Relaxed structures: amorphous W74Ni26

A learned potential made each cell by melting and quenching, and DFT then relaxed it at 0 K.

A cell of the glass, with its volume free (26 Ni and 74 W atoms), relaxed in r2SCAN:
100
Lattice="11.4009 0 0 0 11.4009 0 0 0 11.4009" pbc="T T T"
W 6.21 1.565 0.09
Ni 5.073 4.3 0.056
W 5.502 10.061 0.35
W 5.738 7.157 0.504
W 10.683 0.523 0.563
W 8.989 2.897 0.718
Ni 3.899 0.618 0.818
W 10.286 5.228 0.822
W 0.764 7.499 0.794
W 8.073 11.336 0.89
W 2.859 2.929 0.969
Ni 9.836 9.27 0.981
W 1.644 5.138 1.146
W 8.533 7.146 1.402
W 7.117 4.685 1.583
W 0.807 9.989 1.725
Ni 7.42 9.168 1.809
Ni 1.717 0.974 1.939
W 11.363 2.828 2.019
W 3.292 7.906 1.95
W 4.168 5.354 2.248
W 5.083 2.776 2.274
Ni 5.65 0.211 2.451
W 3.272 10.401 2.716
W 7.469 1.948 2.757
Ni 10.654 7.658 2.797
Ni 9.695 1.096 2.868
Ni 5.436 9.228 2.929
Ni 9.173 3.54 3.236
W 6.142 6.91 3.17
W 11.217 5.134 3.438
W 2.036 3.551 3.501
W 10.007 10.045 3.539
W 8.792 5.842 3.742
W 1.917 6.564 3.735
W 3.508 1.274 3.803
Ni 8.315 8.228 3.907
W 7.489 10.714 3.905
W 0.538 0.633 4.035
W 6.31 4.421 4.097
W 1.185 9.08 4.096
W 3.845 8.438 4.731
Ni 4.964 10.801 4.72
W 6.136 1.783 4.928
Ni 4.136 3.365 4.852
W 10.867 2.899 5.016
W 3.984 5.832 5.218
Ni 6.287 8.725 5.359
W 8.983 0.859 5.477
Ni 8.143 3.385 5.55
W 10.577 7.446 5.456
W 2.452 10.986 5.647
Ni 2.027 2.408 5.733
W 7.247 6.406 5.709
W 1.228 5.203 5.836
W 11.127 10.328 6.026
Ni 8.723 9.241 6.089
W 9.891 5.098 6.336
Ni 5.794 4.031 6.501
W 1.803 8.013 6.488
W 6.713 10.992 6.55
Ni 0.249 1.2 6.656
W 4.32 1.215 6.719
W 4.386 9.76 7.062
W 3.495 3.811 7.219
W 5.068 7.04 7.177
W 7.039 1.995 7.702
W 9.616 2.599 7.671
W 7.604 4.778 7.887
Ni 11.341 6.439 7.918
W 8.929 11.129 7.882
W 0.616 3.775 7.961
W 8.716 7.164 8.002
Ni 6.876 9.047 8.017
W 2.613 5.992 8.128
W 10.676 8.99 8.114
W 2.192 1.596 8.282
W 1.944 10.329 8.284
W 11.153 0.515 9.017
W 5.136 5.073 9.169
Ni 6.486 7.064 9.22
W 4.843 2.48 9.31
W 4.247 8.297 9.308
W 9.833 4.719 9.404
W 1.464 7.885 9.419
W 4.482 11.293 9.431
Ni 6.975 11.025 9.671
W 8.807 1.445 9.98
W 2.652 3.901 10
Ni 7.176 3.378 10.084
Ni 0.704 5.602 10.177
Ni 9.402 10.347 10.21
W 10.125 7.415 10.26
W 0.164 2.92 10.499
W 7.644 8.736 10.598
W 0.331 9.823 10.615
W 7.738 5.689 10.69
W 1.889 0.781 10.816
W 3.217 6.465 10.959
W 2.979 9.561 11.211

A cell of the glass, with its volume free (26 Ni and 74 W atoms), relaxed in r2SCAN:
100
Lattice="11.4053 0 0 0 11.4053 0 0 0 11.4053" pbc="T T T"
W 6.732 1.551 0.273
W 8.894 5.821 0.464
W 5.449 8.568 0.609
Ni 11.193 0.575 0.799
W 9.35 2.858 0.946
W 1.055 9.53 0.902
W 11.286 4.941 1.184
Ni 3.623 10.437 1.211
W 9.697 8.429 1.377
W 8.835 0.248 1.485
W 6.957 4.058 1.589
Ni 2.153 5.825 1.556
W 3.063 7.975 1.641
W 2.432 3.455 1.662
W 5.966 11.138 1.861
W 1.94 0.752 1.985
Ni 7.477 9.144 2.011
W 4.791 5.858 2.202
W 4.807 2.55 2.36
W 7.301 6.769 2.542
W 0.039 2.426 2.665
W 0.466 7.512 2.687
Ni 9.782 6.287 2.92
W 10.836 10.412 2.931
W 9.296 4.036 3.214
Ni 2.208 9.794 3.16
W 4.923 8.957 3.302
Ni 0.859 4.886 3.44
W 7.305 1.76 3.457
W 3.873 0.213 3.584
W 8.181 10.562 3.845
Ni 9.765 1.3 4.206
W 6.597 4.324 4.172
W 2.677 7.082 4.161
W 2.477 2.638 4.357
W 9.462 8.273 4.374
W 4.078 4.748 4.496
W 1.066 0.476 4.707
Ni 4.914 2.218 4.716
W 5.823 6.908 4.796
W 0.633 8.986 4.867
Ni 8.316 6.034 4.968
W 5.889 11.139 5.078
W 0.032 3.227 5.158
W 11.01 6.235 5.275
W 3.325 9.526 5.435
W 8.777 3.427 5.609
Ni 1.928 5.036 5.602
Ni 10.199 10.626 5.604
Ni 8.039 9.455 6.147
W 8.14 0.587 6.251
W 3.604 0.681 6.412
Ni 5.592 8.934 6.371
W 6.261 2.259 6.612
W 4.072 6.49 6.804
W 1.644 7.537 6.793
W 10.497 1.472 6.95
W 3.841 3.419 6.856
W 6.441 4.931 6.873
Ni 1.577 1.979 7.043
Ni 7.178 7.294 7.013
W 1.098 10.555 7.028
W 10.434 8.429 7.063
Ni 10.807 4.348 7.172
W 9.214 6.013 7.335
Ni 5.538 11.091 7.683
W 1.782 4.723 7.899
W 3.565 9.208 8.009
W 8.48 3.35 8.085
W 9.604 10.582 8.309
W 7.248 9.296 8.546
Ni 0.116 6.416 8.593
Ni 0.093 2.95 8.795
Ni 3.228 0.109 8.895
W 7.48 0.886 8.89
W 4.499 4.984 8.98
W 0.487 0.527 9.135
W 5.154 1.965 9.106
Ni 2.615 6.927 9.091
W 0.816 8.956 9.116
Ni 7.602 5.994 9.201
W 5.318 7.583 9.234
W 2.596 2.588 9.424
W 9.541 7.855 9.633
W 10.155 4.631 9.979
W 9.608 1.528 10.183
W 5.328 10.691 10.273
W 7.438 3.697 10.38
W 1.887 4.881 10.504
W 3.126 8.96 10.535
W 10.465 10.111 10.878
W 7.882 10.305 10.855
Ni 1.893 11.292 10.904
W 0.412 7.156 11.077
W 0.612 2.576 11.247
Ni 3.746 6.48 11.19
Ni 7.637 7.857 11.171
W 4.653 3.783 11.321
W 6.141 5.951 11.27
W 3.881 1.248 11.403

A cell of the glass, with its volume free (26 Ni and 74 W atoms), relaxed in r2SCAN:
100
Lattice="11.4107 0 0 0 11.4107 0 0 0 11.4107" pbc="T T T"
Ni 3.048 6.538 0.014
Ni 7.477 7.544 0.017
W 0.278 1.635 0.089
W 2.923 9.092 0.115
W 6.81 0.288 0.233
W 10.497 4.383 0.201
W 8.765 2.269 0.27
Ni 9.289 10.842 0.254
Ni 5.425 4.063 0.381
W 2.972 2.541 0.645
W 7.908 4.94 0.556
W 9.891 8.018 0.713
W 5.491 6.403 1.005
W 5.48 9.154 1.025
W 4.239 0.181 1.133
W 0.939 6.267 1.428
W 6.027 2.268 1.736
W 7.959 9.468 2.034
W 3.368 4.803 2.073
W 1.145 8.862 2.1
W 1.644 0.519 2.271
W 10.626 10.67 2.33
W 10.393 2.153 2.38
W 1.133 3.481 2.353
W 3.453 7.343 2.443
W 10.158 5.299 2.534
W 7.773 6.675 2.601
W 8.231 0.647 2.661
W 8.176 3.595 2.841
W 3.473 10.006 3.053
W 5.874 11.194 3.161
W 5.867 4.889 3.325
W 10.398 8.062 3.315
W 3.924 2.158 3.543
W 5.63 8.228 3.675
W 1.115 6.073 4.005
Ni 6.494 2.241 4.26
Ni 8.218 8.304 4.332
Ni 0.923 10.109 4.324
W 0.222 1.164 4.537
Ni 2.591 8.241 4.631
Ni 8.972 1.85 4.71
W 10.748 3.688 4.794
W 2.169 3.839 4.81
W 9.622 10.443 4.779
W 3.824 5.974 4.869
W 2.847 0.353 5.033
W 9.559 6.057 4.977
Ni 7.915 4.08 5.254
Ni 4.821 10.343 5.366
W 7.214 0.088 5.499
W 6.739 6.47 5.541
W 0.326 8.061 5.599
W 5.272 3.88 5.709
Ni 6.93 9.051 5.989
Ni 5.187 1.266 6.141
W 4.595 8.056 6.212
Ni 0.268 5.593 6.404
Ni 2.428 9.769 6.476
Ni 3.116 2.305 6.561
Ni 2.29 7.128 6.812
W 9.236 7.92 6.768
W 10.096 1.262 6.888
W 11.195 10.205 6.893
Ni 1.386 0.643 7.038
W 7.569 2.311 6.982
W 0.647 3.028 7.009
Ni 9.656 4.182 7.103
W 2.657 4.684 7.465
W 8.476 10.487 7.483
W 7.352 4.99 7.615
W 4.837 6.044 7.849
W 5.644 9.825 7.858
W 3.677 0.181 8.016
Ni 0.05 7.609 8.039
W 4.957 2.996 8.071
W 7.197 7.713 8.367
Ni 3.584 8.682 8.466
W 6.434 0.613 8.746
W 0.059 5.26 8.83
W 1.47 9.611 8.898
Ni 0.133 0.386 9.105
W 2.195 2.447 9.108
Ni 2.445 6.668 9.143
W 10.596 2.813 9.273
W 9.995 9.401 9.369
W 8.977 0.721 9.544
Ni 8.874 4.454 9.549
W 9.32 6.802 9.641
W 6.967 2.961 9.973
W 4.041 4.701 10.019
Ni 6.603 5.651 9.971
W 5.038 7.678 10.1
W 7.398 9.666 10.199
Ni 4.806 10.433 10.206
W 4.69 1.709 10.35
W 2.425 0.222 10.532
W 0.595 7.504 10.575
W 1.566 4.49 10.817
W 0.29 10.217 11.28

A cell of the glass, with its volume free (26 Ni and 74 W atoms), relaxed in r2SCAN:
100
Lattice="11.4017 0 0 0 11.4017 0 0 0 11.4017" pbc="T T T"
Ni 8.827 2.644 0.012
W 0.613 6.268 0.211
W 2.212 1.128 0.42
W 3.593 5.532 0.446
W 7.686 4.817 0.568
W 7.606 0.359 0.707
W 9.88 10.303 0.663
W 6.511 7.113 0.769
W 5.427 9.752 0.809
W 4.878 1.059 0.933
W 10.592 4.162 1.041
W 9.291 7.187 0.994
Ni 0.357 8.694 1.004
Ni 5.386 3.838 1.144
W 2.668 9.993 1.313
Ni 4.205 7.756 1.369
Ni 3.228 3.071 1.632
Ni 0.91 2.359 2.052
W 7.805 9.206 2.086
W 9.927 1.813 2.151
W 1.608 4.701 2.207
W 2.108 7.331 2.312
W 0.408 11.092 2.258
W 7.266 2.362 2.417
Ni 6.49 5.282 2.688
Ni 8.831 4.309 2.907
W 5.882 11.024 3.043
W 2.854 0.791 3.062
W 4.094 5.287 3.122
W 10.824 6.212 3.146
W 10.302 8.848 3.12
W 5.844 7.968 3.353
W 8.883 11.306 3.448
W 4.85 2.537 3.522
W 8.245 6.82 3.56
W 3.703 9.54 3.652
W 11.123 3.699 4.005
Ni 0.291 1.284 4.24
W 2.411 3.007 4.518
W 1.268 8.394 4.463
Ni 9.165 2.176 4.638
W 6.857 3.918 4.676
W 1.629 5.662 4.679
Ni 3.701 7.261 4.78
W 6.918 1.031 4.919
Ni 5.883 6.201 5.031
W 8.094 9.406 4.976
Ni 1.795 10.853 4.959
W 10.788 10.507 5.191
W 4.152 0.273 5.45
W 9.17 4.829 5.396
W 10.388 7.365 5.568
W 5.57 9.277 5.687
W 3.926 4.926 5.874
Ni 3.125 9.097 6.186
W 5.198 2.659 6.317
Ni 1.725 1.452 6.411
W 7.679 7.253 6.364
W 10.847 2.319 6.637
Ni 0.035 4.905 6.555
W 8.919 0.055 6.733
Ni 0.683 9.115 6.657
W 2.062 6.827 6.934
W 8.228 2.793 7.063
W 6.405 0.423 7.324
W 6.567 4.956 7.32
W 5.007 7.185 7.474
W 9.663 8.866 7.598
W 2.225 10.743 7.685
Ni 11.297 11.367 7.721
W 1.851 3.759 7.829
W 9.435 5.767 7.886
Ni 4.66 10.072 7.962
W 7.113 9.39 8.06
W 3.888 1.335 8.151
Ni 4.296 4.039 8.207
Ni 3.033 8.498 8.536
Ni 6.103 2.552 8.741
Ni 0.702 8.72 8.802
W 0.486 5.948 8.916
W 10.554 3.409 9.017
W 1.416 1.535 9.144
W 3.051 5.912 9.348
W 8.414 1.122 9.433
W 8.043 3.995 9.429
Ni 9.855 10.586 9.399
W 7.67 6.972 9.487
W 5.922 0.083 9.868
W 5.657 5.159 10.02
W 5.057 8.266 10.017
W 10.393 8.016 10.231
W 3.458 10.812 10.165
W 3.987 2.871 10.415
Ni 9.731 5.542 10.477
W 0.799 10.484 10.53
W 7.793 9.342 10.673
W 2.35 8.045 10.85
Ni 6.545 2.498 11.027
W 1.483 3.684 10.959
W 11.009 1.458 11.137

A cell of the glass, with its volume free (26 Ni and 74 W atoms), relaxed in r2SCAN:
100
Lattice="11.3924 0 0 0 11.3924 0 0 0 11.3924" pbc="T T T"
W 0.264 6.626 0.095
W 10.972 9.697 0.239
W 9.197 3.217 0.266
Ni 3.822 9.275 0.279
W 5.095 4.31 0.369
W 3.52 6.789 0.393
W 7.655 9.284 0.506
W 3.913 1.965 0.603
Ni 9.383 7.584 0.672
W 2.228 11.09 0.668
W 5.486 11.053 0.742
W 8.792 0.31 0.859
W 6.781 2.115 0.884
Ni 1.564 2.054 1.294
W 0.134 3.928 1.351
Ni 7.425 4.558 1.526
Ni 5.546 8.412 1.53
W 1.862 8.587 1.889
W 9.649 5.531 1.963
Ni 9.352 9.628 2.22
Ni 10.454 1.887 2.282
W 5.475 6.05 2.321
W 3.158 4.226 2.394
W 0.314 11.2 2.463
W 1.167 5.876 2.643
W 7.888 7.424 2.722
W 10.844 7.95 2.688
Ni 3.019 0.973 2.837
Ni 5.643 3.546 2.832
W 6.912 10.309 2.843
W 3.953 10.068 3.088
W 8.138 2.453 3.179
W 5.505 1.121 3.331
Ni 9.222 0.097 3.5
W 3.363 7.044 3.474
W 1.208 2.514 3.799
W 10.303 3.967 3.951
W 7.565 4.956 4.148
W 5.682 8.084 4.151
Ni 3.721 2.808 4.386
W 8.533 9.168 4.677
W 11.072 9.797 4.701
W 4.816 5.158 4.754
W 10.283 6.461 4.766
W 1.362 7.757 4.937
W 1.956 10.995 4.864
W 10.625 1.376 5.101
W 1.873 4.726 5.083
W 7.645 0.896 5.245
Ni 6.075 2.908 5.151
W 6.105 10.26 5.491
W 4.296 0.68 5.67
W 7.5 7.068 5.737
Ni 8.423 3.283 5.813
W 3.599 9.142 5.822
W 1.87 1.961 6.436
Ni 9.402 10.691 6.411
W 11.024 3.786 6.502
W 4.028 3.6 6.729
Ni 9.046 5.48 6.691
Ni 0.632 6.235 6.79
W 3.151 6.45 6.813
Ni 0.312 11.201 6.917
W 9.92 8.061 6.962
Ni 9.26 1.568 7.226
W 6.287 4.865 7.151
W 5.394 7.708 7.187
W 1.18 8.876 7.232
Ni 2.721 10.979 7.435
Ni 7.454 0.142 7.612
W 6.604 2.366 7.655
W 7.523 9.143 7.695
Ni 5.155 10.33 7.845
Ni 4.27 1.299 8.056
W 1.84 4.161 8.128
W 8.949 3.773 8.443
W 11.329 1.74 8.47
W 10.499 6.126 8.688
W 7.561 6.49 8.675
W 3.354 8.721 8.789
W 9.873 10.717 8.965
W 4.602 5.922 9.331
W 1.767 6.556 9.263
W 4.321 3.353 9.352
Ni 11.314 8.423 9.376
W 1.15 10.708 9.414
W 8.546 1.528 9.834
W 8.907 8.334 9.795
W 11.271 3.971 9.938
W 6.984 10.753 9.895
W 3.883 11.168 9.948
W 2.049 1.894 10.007
W 6.962 4.086 10.033
W 5.645 8.523 9.987
Ni 5.827 1.568 10.089
Ni 9.122 5.576 10.714
Ni 1.747 8.614 10.82
W 2.356 4.432 11.1
W 11.124 1.07 11.194
W 6.822 6.603 11.368

A cell of the glass, with its volume free (26 Ni and 74 W atoms), relaxed in r2SCAN:
100
Lattice="11.395 0 0 0 11.395 0 0 0 11.395" pbc="T T T"
W 8.781 11.023 0.013
W 1.742 0.921 0.176
W 10.228 8.35 0.162
W 7.293 8.652 0.242
W 1.281 7.822 0.357
W 3.259 9.648 0.543
Ni 10.555 1.318 0.591
W 5.624 10.852 0.642
Ni 0.56 3.306 0.665
W 3.622 6.677 0.714
W 4.644 2.016 0.753
Ni 6.108 6.112 0.838
W 7.801 1.992 1.132
W 0.483 10.39 1.152
W 10.755 5.7 1.306
W 2.695 3.784 1.69
W 8.066 4.661 1.723
Ni 9.812 9.569 2.127
Ni 10.099 3.155 2.189
Ni 1.691 6.166 2.221
W 5.46 8.066 2.168
W 5.591 3.839 2.447
W 8.376 7.382 2.362
W 7.385 10.307 2.477
W 2.912 0.356 2.695
W 9.495 0.567 2.749
W 0.661 1.723 2.798
W 2.514 8.521 2.838
W 5.973 1.192 3.03
Ni 3.953 5.819 3.015
W 11.11 7.585 3.264
W 4.854 10.087 3.535
W 0.987 4.337 3.668
W 9.609 5.135 3.698
W 6.641 6.01 3.773
W 0.384 10.492 3.845
W 3.55 2.828 3.918
W 8.17 2.776 3.879
Ni 6.771 8.608 4.43
W 9.085 9.63 4.405
Ni 4.519 7.577 4.566
W 2.14 6.801 4.898
Ni 10.633 3.136 5.107
W 2.549 9.858 5.103
W 4.375 0.587 5.207
W 8.82 7.234 5.248
W 7.402 0.076 5.253
W 10.219 0.725 5.29
W 4.783 4.936 5.256
W 1.569 1.392 5.427
W 6.134 2.641 5.536
W 11.069 5.525 5.746
Ni 2.421 4.482 5.836
W 0.188 8.301 5.815
W 8.04 4.677 6.051
W 4.962 9.421 6.173
Ni 8.678 2.199 6.373
W 6.449 6.878 6.522
W 9.854 9.971 6.935
W 3.853 2.461 6.988
Ni 0.915 3.291 7.066
W 3.901 6.674 7.14
W 7.357 9.329 7.146
W 0.844 10.774 7.093
Ni 2.386 8.677 7.332
Ni 3.301 11.143 7.349
Ni 5.601 4.515 7.536
W 5.769 0.48 7.679
Ni 10.629 1.472 7.731
W 1.141 6.256 7.658
W 9.551 7.011 7.663
W 10.093 4.013 7.886
W 7.206 2.757 8.186
W 8.374 0.172 8.299
W 1.772 1.426 8.501
W 3.099 4.551 8.493
W 4.557 9.217 8.698
W 7.893 5.234 8.751
W 0.219 8.553 8.765
Ni 6.928 7.689 9.037
Ni 0.715 4.269 9.322
Ni 4.936 2.927 9.37
W 5.295 6.012 9.517
W 8.959 9.013 9.457
W 2.751 7.274 9.578
W 2.072 10.137 9.578
Ni 6.649 10.136 9.691
W 10.874 11.171 9.682
W 4.067 0.393 9.853
Ni 9.081 1.888 9.936
W 10.802 6.249 9.893
Ni 0.03 2.202 9.996
W 6.642 1.164 10.245
W 2.602 2.956 10.465
Ni 5.127 8.226 10.849
W 6.778 3.885 10.897
W 9.758 3.952 10.991
W 8.365 6.351 11.037
Ni 4.4 4.502 11.232
Ni 1.679 5.326 11.196
